Relaxed point defects in Be3Te5Zn4H4 (P1)

Each is one defect in a periodic cell, named by the atoms that it adds and removes. Nearby atoms may have rearranged, and its site needn't be the most stable one. Unless it was free, the lattice is the bulk crystal's, which may come from another functional.

Sb in place of one Te atom (Be42H56SbTe69Zn56, charge -1), relaxed in r2SCAN+rVV10:
224
Lattice="0.0099 -14.6595 0.0002 14.7152 3.6638 -0.0007 -6.236 -6.3062 20.7278" pbc="T T T"
Be 2.103 -10.998 -0.002
Be 12.622 -7.333 -0.002
Be 8.407 0 -0.001
Te -0.01 -12.221 0.683
Te 4.195 -12.223 0.671
Te 8.401 -12.22 0.677
Te 2.088 -8.554 0.67
Te 6.293 -8.557 0.675
Te 10.499 -8.557 0.669
Te -0.016 -4.891 0.677
Te 4.189 -4.891 0.675
Te 8.395 -4.891 0.674
Te 12.6 -4.89 0.67
Te 2.085 -1.226 0.671
Te 6.289 -1.226 0.678
Te 10.495 -1.225 0.676
Te 12.594 2.438 0.67
Zn -0.03 -12.21 3.338
Zn 4.162 -12.213 3.314
Zn 8.387 -12.195 3.321
Zn 12.597 -12.212 3.313
Zn 2.062 -8.553 3.313
Zn 6.271 -8.553 3.318
Zn 10.489 -8.537 3.312
Zn -0.036 -4.896 3.321
Zn 4.16 -4.883 3.317
Zn 8.374 -4.875 3.316
Zn 12.579 -4.89 3.312
Zn 2.05 -1.211 3.313
Zn 6.259 -1.214 3.322
Zn 10.475 -1.212 3.319
Te -0.028 -14.656 4.255
Te 2.082 -10.977 4.254
Te 6.275 -10.988 4.257
Te 10.494 -10.977 4.26
Te -0.035 -7.326 4.265
Te 4.168 -7.319 4.255
Te 8.375 -7.317 4.252
Te 12.575 -7.311 4.253
Te 2.063 -3.655 4.257
Te 6.268 -3.653 4.256
Te 10.477 -3.65 4.257
Te 4.159 0.011 4.264
Te 8.368 0.017 4.256
Te 12.579 0.009 4.257
Zn 4.145 -14.654 6.908
Zn -0.031 -14.584 6.912
Zn -2.071 -11.04 6.909
Zn 2 -11.041 6.911
Zn 6.283 -11.004 6.893
Zn 10.506 -10.979 6.903
Zn -0.044 -7.351 6.907
Zn 4.16 -7.327 6.892
Zn 8.362 -7.341 6.888
Zn 2.066 -3.675 6.892
Zn 6.271 -3.662 6.889
Zn 10.471 -3.662 6.893
Zn 8.361 0.008 6.89
Zn 12.564 -0.005 6.893
Te -2.121 -15.904 7.814
Te 2.057 -15.908 7.816
Sb -0.036 -12.227 7.815
Te 4.179 -12.212 7.813
Te 8.393 -12.215 7.818
Te -2.161 -8.564 7.813
Te 2.073 -8.561 7.811
Te 6.26 -8.563 7.821
Te 10.464 -8.542 7.813
Te -0.043 -4.901 7.817
Te 4.174 -4.895 7.821
Te 8.365 -4.899 7.818
Te 6.26 -1.224 7.816
Te 10.457 -1.229 7.821
Zn -2.098 -15.876 10.436
Zn 2.068 -15.874 10.436
Zn -0.017 -12.22 10.354
Zn 4.173 -12.211 10.435
Zn 8.398 -12.201 10.446
Zn -2.132 -8.567 10.435
Zn 2.079 -8.572 10.433
Zn 6.29 -8.555 10.448
Zn 10.513 -8.536 10.436
Zn -0.029 -4.901 10.444
Zn 4.178 -4.886 10.448
Zn 8.383 -4.884 10.448
Zn 6.278 -1.219 10.445
Zn 10.478 -1.22 10.449
Te 4.18 -14.653 11.378
Te -0.016 -14.642 11.4
Te 8.386 -14.645 11.384
Te -2.108 -10.989 11.399
Te 2.074 -10.997 11.394
Te 6.283 -10.991 11.383
Te 10.503 -10.981 11.377
Te -0.025 -7.335 11.378
Te 4.178 -7.326 11.378
Te 8.391 -7.325 11.38
Te -2.13 -3.658 11.379
Te 2.07 -3.659 11.377
Te 6.279 -3.655 11.385
Te 10.485 -3.658 11.383
Zn -2.193 -18.3 14
Zn -0.094 -14.638 14.005
Zn 4.104 -14.643 13.997
Zn 8.311 -14.639 14.006
Zn -2.205 -10.968 14.002
Zn 2.011 -10.975 13.998
Zn 6.203 -10.976 14.005
Zn 10.417 -10.977 13.996
Zn -0.098 -7.306 13.997
Zn 4.102 -7.315 13.998
Zn 8.306 -7.31 14.002
Zn 2.003 -3.644 13.998
Zn 6.199 -3.642 14.008
Zn 10.41 -3.649 14.003
Te 6.214 -15.871 14.948
Te -4.301 -12.208 14.949
Te 8.318 -12.207 14.945
Te 2.007 -8.542 14.949
Te 6.21 -8.544 14.947
Te -4.302 -4.877 14.944
Te -0.095 -4.876 14.944
Te 4.106 -4.881 14.946
Te 8.31 -4.878 14.946
Te -2.195 -15.872 14.951
Te 2.013 -15.875 14.951
Te -0.093 -12.205 14.951
Te 4.112 -12.213 14.951
Te -2.196 -8.537 14.95
H -4.725 -16.945 17.188
H -0.52 -16.945 17.188
H 3.687 -16.947 17.187
H -2.625 -13.28 17.187
H 1.582 -13.28 17.187
H 5.787 -13.282 17.189
H -4.73 -9.615 17.186
H -0.524 -9.614 17.188
H 3.681 -9.614 17.186
H 7.885 -9.616 17.185
H -2.629 -5.95 17.186
H 1.576 -5.951 17.187
H 5.78 -5.952 17.186
H 7.88 -2.287 17.186
Be -1.557 -15.953 17.302
Be 2.651 -15.954 17.3
Be 6.854 -15.953 17.3
Be -3.662 -12.289 17.299
Be 0.544 -12.287 17.299
Be 4.751 -12.29 17.301
Be 8.955 -12.289 17.298
Be -1.56 -8.621 17.3
Be 2.644 -8.622 17.299
Be 6.849 -8.624 17.298
Be -3.666 -4.958 17.298
Be 0.54 -4.958 17.297
Be 4.744 -4.959 17.298
Be 8.949 -4.959 17.298
H -2.984 -18.416 17.707
H 1.222 -18.416 17.707
H -5.089 -14.75 17.707
H -0.884 -14.751 17.709
H 3.323 -14.752 17.711
H 7.527 -14.752 17.708
H -2.99 -11.086 17.707
H 1.217 -11.086 17.714
H 5.422 -11.087 17.708
H -5.094 -7.421 17.708
H -0.887 -7.42 17.712
H 3.317 -7.421 17.712
H 7.522 -7.422 17.706
H 5.417 -3.757 17.706
Be -3.648 -17.205 18.104
Be 0.558 -17.204 18.102
Be 4.763 -17.206 18.103
Be -1.547 -13.538 18.102
Be 2.658 -13.54 18.103
Be 6.864 -13.541 18.104
Be -3.653 -9.874 18.102
Be 0.553 -9.873 18.103
Be 4.757 -9.875 18.102
Be 8.963 -9.875 18.101
Be -1.552 -6.208 18.102
Be 2.652 -6.209 18.104
Be 6.858 -6.211 18.101
Be 8.957 -2.545 18.102
H -4.722 -19.865 18.237
H -2.621 -16.202 18.243
H 1.585 -16.201 18.24
H 5.788 -16.201 18.24
H -4.726 -12.536 18.242
H -0.519 -12.537 18.242
H 3.685 -12.537 18.241
H 7.889 -12.535 18.238
H -2.627 -8.87 18.239
H 1.579 -8.87 18.24
H 5.783 -8.871 18.238
H -0.526 -5.204 18.237
H 3.678 -5.205 18.238
H 7.883 -5.206 18.237
H -4.334 -17.349 19.336
H -0.127 -17.35 19.335
H 4.074 -17.35 19.334
H -2.234 -13.681 19.334
H 1.97 -13.68 19.335
H 6.179 -13.682 19.337
H -4.34 -10.019 19.334
H -0.135 -10.012 19.336
H 4.07 -10.014 19.335
H 8.274 -10.016 19.332
H -2.237 -6.352 19.334
H 6.171 -6.356 19.334
H 1.966 -6.35 19.338
H 8.272 -2.687 19.335
Be 0.075 -17.304 20.724
Be 4.282 -17.302 20.723
Be 8.486 -17.298 20.725
Be -2.031 -13.638 20.723
Be 2.176 -13.64 20.724
Be -4.135 -9.97 20.724
Be 0.071 -9.972 20.726
Be 4.278 -9.972 20.724
Be 8.48 -9.972 20.721
Be -2.035 -6.307 20.723
Be 6.376 -6.305 20.724

Sb in place of one Te atom (Be42H56SbTe69Zn56, charge +1), relaxed in r2SCAN+rVV10:
224
Lattice="0.0099 -14.6595 0.0002 14.7152 3.6638 -0.0007 -6.236 -6.3062 20.7278" pbc="T T T"
Be 6.313 -10.994 0.002
Be 4.208 -7.327 0.002
Be 8.411 -7.332 0.003
Be 6.307 -3.664 0.004
Be 10.511 -3.664 -0.001
Be 8.406 0.001 0.005
Be 12.611 -0.001 -0.002
Te -0.01 -12.222 0.668
Te 4.195 -12.222 0.675
Te 8.398 -12.222 0.683
Te 2.088 -8.553 0.666
Te 6.294 -8.559 0.683
Te 10.5 -8.561 0.671
Te -0.015 -4.891 0.677
Te 4.189 -4.891 0.681
Te 8.396 -4.895 0.68
Te 12.602 -4.89 0.668
Te 2.084 -1.226 0.669
Te 6.288 -1.227 0.683
Te 10.493 -1.229 0.68
Te 12.591 2.436 0.668
Zn -0.005 -12.223 3.298
Zn 4.168 -12.213 3.304
Zn 8.382 -12.211 3.313
Zn 12.588 -12.214 3.296
Zn 6.276 -8.562 3.314
Zn 10.483 -8.56 3.298
Zn 2.071 -8.545 3.294
Zn -0.028 -4.887 3.306
Zn 4.168 -4.882 3.312
Zn 8.383 -4.893 3.309
Zn 12.595 -4.883 3.294
Zn 2.06 -1.209 3.298
Zn 6.266 -1.225 3.315
Zn 10.474 -1.219 3.311
Te 2.078 -10.967 4.249
Te 12.581 -7.322 4.231
Te -0.041 -14.656 4.255
Te 6.272 -10.992 4.266
Te 10.481 -10.987 4.266
Te -0.028 -7.319 4.264
Te 4.176 -7.315 4.257
Te 8.381 -7.33 4.26
Te 6.28 -3.661 4.26
Te 10.483 -3.664 4.259
Te 2.065 -3.645 4.263
Te 4.161 0.013 4.262
Te 8.367 0.009 4.263
Te 12.575 0.008 4.255
Zn 12.604 -7.336 6.833
Zn -0.134 -14.583 6.889
Zn 4.135 -14.636 6.888
Zn 1.968 -10.952 6.878
Zn 6.233 -10.988 6.883
Zn 10.457 -10.98 6.889
Zn -0.028 -7.32 6.891
Zn 4.185 -7.284 6.875
Zn 8.384 -7.335 6.871
Zn 10.467 -3.68 6.875
Zn 2.049 -3.625 6.888
Zn 6.279 -3.645 6.877
Zn 8.35 0.017 6.88
Zn 12.538 -0.021 6.875
Te -2.167 -15.914 7.829
Te 2.023 -15.84 7.825
Sb -0.029 -12.214 7.845
Te 4.124 -12.196 7.822
Te 8.353 -12.213 7.829
Te -2.122 -8.575 7.829
Te 2.105 -8.524 7.826
Te 6.285 -8.549 7.822
Te 10.511 -8.548 7.831
Te -0.045 -4.881 7.827
Te 4.174 -4.851 7.831
Te 8.374 -4.904 7.828
Te 10.45 -1.251 7.831
Te 6.249 -1.209 7.823
Zn -0.002 -12.226 10.391
Zn 4.175 -12.221 10.447
Zn 6.301 -8.562 10.45
Zn 6.289 -1.231 10.448
Zn -2.097 -15.879 10.459
Zn 2.077 -15.872 10.455
Zn 8.396 -12.216 10.458
Zn -2.109 -8.571 10.463
Zn 2.101 -8.587 10.453
Zn 10.523 -8.547 10.463
Zn -0.018 -4.907 10.459
Zn 4.189 -4.887 10.461
Zn 8.4 -4.901 10.458
Zn 10.494 -1.228 10.464
Te 4.19 -14.66 11.386
Te 8.395 -14.658 11.387
Te -0.016 -14.646 11.419
Te -2.099 -10.999 11.414
Te 2.081 -11.005 11.421
Te 6.284 -10.997 11.384
Te 10.498 -10.991 11.387
Te -0.004 -7.34 11.391
Te 4.194 -7.326 11.386
Te 8.401 -7.337 11.39
Te -2.12 -3.661 11.392
Te 2.079 -3.657 11.385
Te 6.297 -3.665 11.391
Te 10.499 -3.671 11.39
Zn -2.197 -18.302 14.025
Zn -0.102 -14.641 14.04
Zn 4.103 -14.64 14.017
Zn 8.314 -14.642 14.021
Zn -2.205 -10.969 14.036
Zn 2.008 -10.975 14.042
Zn 6.203 -10.973 14.017
Zn 10.413 -10.982 14.015
Zn -0.095 -7.304 14.022
Zn 4.107 -7.314 14.016
Zn 8.313 -7.315 14.02
Zn 10.41 -3.655 14.023
Zn 2.004 -3.645 14.016
Zn 6.203 -3.641 14.025
Te 8.314 -12.208 14.948
Te -2.201 -15.875 14.962
Te 2.012 -15.875 14.958
Te 6.215 -15.87 14.953
Te -4.299 -12.213 14.955
Te -0.097 -12.206 14.966
Te 4.115 -12.212 14.96
Te -2.194 -8.537 14.958
Te 2.009 -8.538 14.959
Te 6.214 -8.544 14.95
Te -4.305 -4.882 14.951
Te -0.096 -4.874 14.953
Te 4.109 -4.881 14.95
Te 8.311 -4.882 14.951
H -4.725 -16.946 17.187
H -0.52 -16.948 17.192
H 3.687 -16.95 17.19
H -2.624 -13.284 17.193
H 1.582 -13.283 17.194
H 5.786 -13.285 17.191
H -4.729 -9.62 17.188
H -0.524 -9.618 17.193
H 3.68 -9.617 17.19
H 7.886 -9.618 17.185
H -2.628 -5.953 17.188
H 1.576 -5.953 17.192
H 5.78 -5.955 17.189
H 7.88 -2.289 17.186
Be -1.555 -15.956 17.316
Be 2.653 -15.957 17.312
Be 6.856 -15.956 17.311
Be -3.659 -12.292 17.311
Be 0.546 -12.291 17.317
Be 4.752 -12.293 17.315
Be 8.955 -12.29 17.307
Be -1.557 -8.624 17.313
Be 2.646 -8.623 17.314
Be 6.851 -8.627 17.308
Be -3.664 -4.961 17.308
Be 0.542 -4.96 17.31
Be 4.746 -4.962 17.309
Be 8.951 -4.964 17.308
H -2.983 -18.416 17.709
H 1.225 -18.416 17.713
H -5.087 -14.751 17.71
H -0.881 -14.752 17.713
H 3.326 -14.753 17.716
H 7.53 -14.753 17.712
H -2.986 -11.087 17.709
H 1.22 -11.088 17.719
H 5.423 -11.088 17.715
H -5.091 -7.422 17.705
H -0.884 -7.421 17.714
H 3.32 -7.422 17.72
H 7.524 -7.423 17.708
H 5.42 -3.758 17.709
Be -3.648 -17.205 18.104
Be 0.559 -17.206 18.108
Be 4.763 -17.208 18.107
Be -1.545 -13.541 18.109
Be 2.658 -13.543 18.11
Be 6.863 -13.542 18.106
Be -3.652 -9.878 18.105
Be 0.553 -9.877 18.111
Be 4.756 -9.877 18.106
Be 8.963 -9.876 18.102
Be -1.551 -6.21 18.105
Be 2.653 -6.21 18.11
Be 6.858 -6.214 18.105
Be 8.958 -2.549 18.102
H -4.723 -19.867 18.244
H 1.584 -16.201 18.247
H 5.788 -16.203 18.248
H -4.728 -12.535 18.246
H 7.887 -12.536 18.243
H -2.629 -8.871 18.246
H 1.577 -8.87 18.25
H 5.781 -8.871 18.243
H -0.528 -5.204 18.244
H 3.677 -5.204 18.245
H 7.882 -5.208 18.243
H -2.623 -16.202 18.252
H -0.521 -12.538 18.254
H 3.683 -12.538 18.251
H 4.071 -17.352 19.338
H -4.338 -17.346 19.336
H -0.128 -17.346 19.342
H -2.233 -13.684 19.342
H 1.967 -13.685 19.343
H 6.171 -13.683 19.338
H -4.341 -10.024 19.338
H -0.136 -10.017 19.344
H 4.065 -10.014 19.34
H 8.27 -10.013 19.333
H -2.24 -6.352 19.338
H 6.169 -6.359 19.338
H 1.963 -6.345 19.344
H 8.267 -2.697 19.333
Be -4.13 -17.3 20.724
Be 4.279 -17.304 20.725
Be 6.382 -13.637 20.724
Be -4.134 -9.97 20.725
Be 8.482 -9.967 20.719
Be -2.034 -6.305 20.726
Be 8.474 -2.641 20.72

Sb in place of one Te atom (Be42H56SbTe69Zn56, atomic moments summing to 0.7 μB), relaxed in r2SCAN+rVV10:
224
Lattice="0.0099 -14.6595 0.0002 14.7152 3.6638 -0.0007 -6.236 -6.3062 20.7278" pbc="T T T"
Be 6.311 -10.997 -0.001
Be 4.206 -7.33 -0.001
Be 8.409 -7.331 0
Be 6.305 -3.664 0
Be 8.406 0.002 0.001
Te -0.011 -12.221 0.674
Te 4.192 -12.221 0.674
Te 8.399 -12.219 0.682
Te 2.086 -8.552 0.669
Te 6.293 -8.558 0.682
Te 10.497 -8.557 0.672
Te -0.017 -4.889 0.678
Te 4.188 -4.891 0.677
Te 8.393 -4.891 0.677
Te 12.599 -4.89 0.668
Te 2.084 -1.225 0.673
Te 6.288 -1.225 0.679
Te 10.493 -1.225 0.678
Te 12.592 2.438 0.671
Zn -0.021 -12.225 3.313
Zn 4.164 -12.214 3.309
Zn 8.382 -12.199 3.318
Zn 12.588 -12.213 3.306
Zn 6.271 -8.558 3.317
Zn 2.058 -8.542 3.304
Zn 10.479 -8.548 3.306
Zn -0.039 -4.88 3.315
Zn 4.161 -4.883 3.313
Zn 8.372 -4.88 3.311
Zn 12.586 -4.884 3.301
Zn 2.052 -1.209 3.307
Zn 6.262 -1.219 3.315
Zn 10.472 -1.213 3.314
Te 2.074 -10.969 4.246
Te 12.58 -7.315 4.237
Te -0.038 -14.657 4.255
Te 6.27 -10.988 4.262
Te 10.485 -10.979 4.266
Te -0.038 -7.313 4.265
Te 4.169 -7.317 4.256
Te 8.375 -7.319 4.258
Te 6.269 -3.654 4.258
Te 10.478 -3.655 4.257
Te 2.063 -3.649 4.259
Te 4.16 0.011 4.261
Te 8.366 0.017 4.258
Te 12.571 0.011 4.258
Zn -0.086 -14.59 6.897
Zn 4.143 -14.643 6.892
Zn 1.971 -10.977 6.884
Zn 6.243 -10.999 6.888
Zn 10.478 -10.979 6.899
Zn -0.036 -7.334 6.895
Zn 4.177 -7.303 6.881
Zn 8.384 -7.343 6.88
Zn 12.623 -7.337 6.854
Zn 6.273 -3.654 6.882
Zn 10.461 -3.667 6.88
Zn 2.052 -3.649 6.887
Zn 8.353 0.014 6.884
Zn 12.554 -0.007 6.886
Te -2.15 -15.905 7.824
Te 2.04 -15.871 7.818
Sb -0.031 -12.227 7.837
Te 4.132 -12.204 7.818
Te 8.363 -12.212 7.824
Te -2.141 -8.567 7.823
Te 6.277 -8.559 7.822
Te 2.092 -8.535 7.822
Te 10.505 -8.545 7.826
Te -0.045 -4.893 7.82
Te 4.17 -4.867 7.825
Te 8.37 -4.906 7.824
Te 6.249 -1.217 7.82
Te 10.453 -1.239 7.823
Zn -2.103 -15.88 10.449
Zn 2.068 -15.872 10.446
Zn -0.014 -12.22 10.384
Zn 4.164 -12.215 10.447
Zn 8.388 -12.206 10.456
Zn -2.128 -8.568 10.455
Zn 2.078 -8.568 10.452
Zn 6.291 -8.557 10.453
Zn 10.513 -8.541 10.456
Zn -0.03 -4.893 10.453
Zn 4.177 -4.886 10.456
Zn 8.38 -4.884 10.457
Zn 6.279 -1.22 10.451
Zn 10.479 -1.222 10.455
Te 4.18 -14.655 11.381
Te -0.02 -14.643 11.407
Te 8.387 -14.648 11.387
Te -2.109 -10.99 11.409
Te 2.072 -10.992 11.409
Te 6.276 -10.992 11.384
Te 10.495 -10.986 11.381
Te -0.026 -7.326 11.386
Te 4.181 -7.325 11.382
Te 8.392 -7.325 11.383
Te -2.133 -3.66 11.388
Te 2.071 -3.656 11.383
Te 6.278 -3.655 11.388
Te 10.486 -3.662 11.384
Zn -2.195 -18.299 14.013
Zn -0.098 -14.637 14.021
Zn 4.102 -14.639 14.008
Zn 8.311 -14.641 14.014
Zn -2.205 -10.967 14.024
Zn 2.006 -10.972 14.019
Zn 6.199 -10.973 14.012
Zn 10.413 -10.98 14.006
Zn -0.099 -7.302 14.01
Zn 4.1 -7.314 14.009
Zn 8.307 -7.312 14.011
Zn 10.408 -3.651 14.012
Zn 2.001 -3.644 14.009
Zn 6.198 -3.641 14.016
Te 8.313 -12.208 14.946
Te 6.209 -8.542 14.948
Te -4.304 -4.879 14.947
Te -0.098 -4.874 14.948
Te 4.105 -4.881 14.948
Te 8.308 -4.88 14.947
Te -2.198 -15.871 14.956
Te 2.011 -15.874 14.953
Te 6.212 -15.871 14.95
Te -4.302 -12.21 14.951
Te -0.095 -12.205 14.959
Te 4.109 -12.21 14.955
Te -2.197 -8.535 14.953
Te 2.004 -8.539 14.955
H -4.728 -16.944 17.188
H -0.522 -16.945 17.191
H 3.685 -16.947 17.19
H -2.627 -13.281 17.191
H 1.579 -13.281 17.192
H 5.784 -13.282 17.19
H -4.732 -9.616 17.188
H -0.527 -9.614 17.191
H 3.678 -9.614 17.188
H 7.883 -9.616 17.187
H -2.631 -5.95 17.188
H 1.574 -5.951 17.189
H 5.778 -5.952 17.188
H 7.878 -2.287 17.187
Be -1.558 -15.953 17.308
Be 2.65 -15.954 17.305
Be 6.853 -15.954 17.304
Be -3.664 -12.289 17.305
Be 0.543 -12.288 17.308
Be 4.748 -12.29 17.307
Be 8.952 -12.288 17.302
Be -1.562 -8.621 17.306
Be 2.642 -8.621 17.306
Be 6.847 -8.624 17.302
Be -3.667 -4.958 17.302
Be 0.539 -4.957 17.302
Be 4.743 -4.959 17.303
Be 8.948 -4.96 17.302
H -2.986 -18.415 17.709
H 1.221 -18.415 17.71
H -0.885 -14.751 17.712
H 3.322 -14.752 17.714
H 7.526 -14.751 17.71
H -5.091 -14.75 17.709
H -2.991 -11.086 17.709
H 1.216 -11.086 17.718
H 5.42 -11.086 17.712
H -5.095 -7.421 17.708
H -0.888 -7.42 17.714
H 3.316 -7.42 17.715
H 7.521 -7.422 17.708
H 5.416 -3.757 17.708
Be -3.65 -17.204 18.104
Be 0.557 -17.203 18.105
Be 4.761 -17.206 18.105
Be -1.549 -13.539 18.106
Be 2.656 -13.54 18.107
Be 6.861 -13.54 18.105
Be -3.655 -9.875 18.105
Be 0.551 -9.874 18.107
Be 4.755 -9.875 18.104
Be 8.96 -9.875 18.103
Be -1.553 -6.208 18.104
Be 2.65 -6.208 18.106
Be 6.856 -6.211 18.103
Be 8.956 -2.546 18.102
H -4.724 -19.865 18.241
H -2.624 -16.201 18.248
H 1.583 -16.2 18.244
H 5.786 -16.201 18.243
H -4.729 -12.535 18.246
H -0.522 -12.536 18.249
H 3.682 -12.536 18.246
H 7.886 -12.535 18.241
H -2.629 -8.87 18.244
H 1.576 -8.869 18.245
H 5.78 -8.87 18.24
H -0.529 -5.203 18.24
H 3.676 -5.204 18.242
H 7.881 -5.206 18.24
H -4.338 -17.346 19.336
H -0.129 -17.345 19.339
H 4.072 -17.349 19.337
H -2.235 -13.681 19.339
H 1.967 -13.682 19.34
H 6.173 -13.681 19.337
H -4.343 -10.02 19.337
H -0.138 -10.013 19.34
H 4.066 -10.013 19.337
H 8.27 -10.014 19.334
H -2.24 -6.35 19.336
H 6.169 -6.355 19.337
H 1.964 -6.347 19.34
H 8.268 -2.691 19.334
Be -4.133 -17.301 20.725
Be 4.28 -17.302 20.725
Be 8.484 -17.3 20.723
Be 6.382 -13.639 20.725
Be -4.136 -9.97 20.726
Be 4.275 -9.97 20.725
Be 8.479 -9.969 20.722
Be -2.036 -6.306 20.724
Be 6.374 -6.306 20.725
